Relaxed surfaces of NiSn (P63/mmc)

Miller indices refer to the conventional cell with roughly a = 3.9 Å, c = 5.0 Å. A slab's termination, or an adsorbate's site, needn't be the most stable one. Unless it was free, the lattice is the bulk crystal's, which may come from another functional.

A (10-10) slab (10 Ni and 10 Sn atoms), relaxed in r2SCAN:
20
Lattice="3.9477 0 0 0 5.0376 0 0 0 30.2344" pbc="T T F"
Sn 0 3.778 7.33
Ni 1.974 0.005 8.311
Ni 1.974 2.514 8.311
Sn 0 1.259 9.394
Sn 1.974 3.778 10.562
Ni 0 0.007 11.688
Ni 0 2.512 11.688
Sn 1.974 1.259 12.844
Sn 0 3.778 13.974
Ni 1.974 0 15.117
Ni 1.974 2.519 15.117
Sn 0 1.259 16.26
Sn 1.974 3.778 17.391
Ni 0 2.525 18.547
Ni 0 5.031 18.547
Sn 1.974 1.259 19.673
Sn 0 3.778 20.841
Ni 1.974 2.523 21.924
Ni 1.974 5.033 21.924
Sn 0 1.259 22.904

A (11-23) slab (32 Ni and 32 Sn atoms), relaxed in r2SCAN:
64
Lattice="8.493 0 0 2.9881 12.5183 0 0 0 24.512" pbc="T T F"
Sn 6.819 0.869 7.521
Sn 4.072 7.151 7.485
Sn 1.29 3.266 7.871
Ni 3.037 4.963 7.9
Ni 8.721 11.115 7.931
Sn 7.037 9.192 8.091
Ni 7.163 3.169 8.547
Ni 4.518 9.338 8.479
Sn 4.641 3.209 8.73
Sn 10.461 9.494 8.749
Ni 2.872 1.378 9.091
Ni 8.733 7.6 9.103
Ni 0.345 1.427 9.216
Sn 7.075 5.665 9.317
Sn 4.363 11.726 9.262
Ni 4.53 5.69 9.668
Ni 10.232 11.966 9.687
Sn 1.879 5.793 9.999
Sn 7.577 12.096 9.951
Ni 8.703 3.851 10.312
Ni 5.999 10.094 10.343
Sn 4.336 8.082 10.671
Sn 6.936 1.873 10.782
Ni 4.424 1.951 11.009
Ni 10.243 8.202 11.007
Sn 1.878 2.126 11.295
Sn 7.641 8.339 11.264
Ni 0.268 0.091 11.531
Ni 5.986 6.346 11.624
Sn 4.311 4.387 11.933
Sn 10.053 10.649 11.922
Ni 7.481 10.752 12.238
Ni 1.719 4.498 12.274
Sn 7.64 4.601 12.59
Sn 4.889 10.863 12.579
Ni 3.214 8.904 12.888
Ni 5.944 2.641 12.981
Sn 4.334 0.606 13.217
Sn 10.052 6.91 13.248
Ni 1.788 0.781 13.503
Ni 7.45 7.048 13.505
Sn 7.769 0.859 13.73
Sn 4.864 7.168 13.841
Ni 3.201 5.156 14.169
Ni 8.99 11.399 14.2
Sn 7.321 9.457 14.513
Sn 1.623 3.154 14.561
Ni 7.461 3.284 14.825
Ni 4.67 9.56 14.844
Sn 4.837 3.523 15.25
Sn 10.618 9.585 15.195
Ni 5.867 1.304 15.296
Ni 3.34 1.353 15.421
Ni 8.96 7.65 15.409
Sn 7.232 5.756 15.763
Sn 4.559 12.041 15.782
Ni 4.682 5.912 16.033
Ni 10.53 12.08 15.965
Sn 2.163 6.058 16.421
Ni 8.972 4.134 16.581
Ni 6.163 10.287 16.612
Sn 7.91 11.984 16.641
Sn 7.886 1.863 16.991
Sn 5.128 8.099 17.027

A (11-20) slab (14 Ni and 14 Sn atoms), relaxed in r2SCAN:
28
Lattice="5.0376 0 0 0 6.8376 0 0 0 26.123" pbc="T T F"
Ni 0 0 7.24
Ni 2.519 0 7.24
Sn 3.778 2.21 7.18
Sn 1.259 4.628 7.18
Sn 1.259 1.147 9.126
Ni 0 3.419 9.087
Ni 2.519 3.419 9.087
Sn 3.778 5.69 9.126
Ni 0 0 11.098
Ni 2.519 0 11.098
Sn 3.778 2.284 11.077
Sn 1.259 4.554 11.077
Sn 1.259 1.146 13.062
Ni 0 3.419 13.062
Ni 2.519 3.419 13.062
Sn 3.778 5.691 13.062
Ni 0 0 15.025
Ni 2.519 0 15.025
Sn 3.778 2.284 15.046
Sn 1.259 4.554 15.046
Sn 1.259 1.147 16.997
Ni 0 3.419 17.036
Ni 2.519 3.419 17.036
Sn 3.778 5.69 16.997
Ni 0 0 18.883
Ni 2.519 0 18.883
Sn 3.778 2.21 18.943
Sn 1.259 4.628 18.943

A (21-30) slab (16 Ni and 16 Sn atoms), relaxed in r2SCAN:
32
Lattice="5.0376 0 0 0 10.4446 0 0 0 24.1867" pbc="T T F"
Sn 3.778 9.569 7.286
Ni 0.009 7.424 7.686
Ni 2.509 7.424 7.686
Sn 1.259 5.231 8.007
Sn 3.778 2.966 8.474
Ni 2.521 0.73 8.827
Ni 5.035 0.73 8.827
Sn 1.259 8.963 9.305
Sn 3.778 6.722 9.758
Ni 0.004 4.485 10.146
Ni 2.515 4.485 10.146
Sn 1.259 2.216 10.52
Sn 3.778 0.009 10.971
Ni 2.523 8.22 11.485
Ni 5.034 8.22 11.485
Sn 1.259 5.962 11.901
Sn 3.778 3.737 12.286
Ni 0.004 1.478 12.702
Ni 2.515 1.478 12.702
Sn 1.259 9.689 13.216
Sn 3.778 7.482 13.667
Ni 2.523 5.214 14.041
Ni 5.033 5.214 14.041
Sn 1.259 2.977 14.428
Sn 3.778 0.736 14.882
Ni 0.002 8.968 15.36
Ni 2.517 8.968 15.36
Sn 1.259 6.732 15.713
Sn 3.778 4.468 16.18
Ni 2.528 2.274 16.501
Ni 5.028 2.274 16.501
Sn 1.259 0.129 16.9

A (10-10) slab with OH added as an adsorbate (1 H, 12 Ni, 1 O and 12 Sn atoms), relaxed in RPBE with the first 16 atoms held:
26
Lattice="4.0299 5.1331 0 -4.0299 5.1331 0 0 0 23.5867" pbc="T T F"
Sn 0 3.85 6.038
Sn 0 8.983 6.038
Ni -2.015 5.143 7.075
Ni 2.015 5.143 7.075
Ni -2.015 7.69 7.075
Ni 2.015 7.69 7.075
Sn 0 1.283 8.205
Sn 0 6.416 8.205
Sn -2.015 3.85 9.36
Sn 2.015 3.85 9.36
Ni 0 0 10.543
Ni 0 2.567 10.543
Ni 0 5.133 10.543
Ni 0 7.7 10.543
Sn -2.015 6.416 11.726
Sn 2.015 6.416 11.726
Sn 0 3.878 12.904
Sn 0.002 8.954 12.905
Ni -2.008 2.568 14.004
Ni 2.013 2.568 14.01
Ni -2.018 5.133 14.011
Ni 2.019 5.129 14.004
Sn -0.005 1.283 15.075
Sn 0.008 6.416 15.076
O -0.153 1.28 17.101
H 0.719 1.279 17.532

A (10-10) slab with OH added as an adsorbate (1 H, 12 Ni, 1 O and 12 Sn atoms), relaxed in RPBE with the first 16 atoms held:
26
Lattice="4.0299 5.1331 0 -4.0299 5.1331 0 0 0 23.5867" pbc="T T F"
Sn 0 3.85 6.038
Sn 0 8.983 6.038
Ni -2.015 5.143 7.075
Ni 2.015 5.143 7.075
Ni -2.015 7.69 7.075
Ni 2.015 7.69 7.075
Sn 0 1.283 8.205
Sn 0 6.416 8.205
Sn -2.015 3.85 9.36
Sn 2.015 3.85 9.36
Ni 0 0 10.543
Ni 0 2.567 10.543
Ni 0 5.133 10.543
Ni 0 7.7 10.543
Sn -2.015 6.416 11.726
Sn 2.015 6.416 11.726
Sn 0.055 3.85 12.833
Sn -0.047 8.983 12.833
Ni -2.018 2.598 14.033
Ni -2.018 5.102 14.032
Ni 2.022 5.127 14.047
Ni -2.007 7.705 14.047
Sn 0.001 1.303 15.069
Sn 0.001 6.395 15.069
O -1.862 3.85 15.597
H -2.683 3.85 16.119
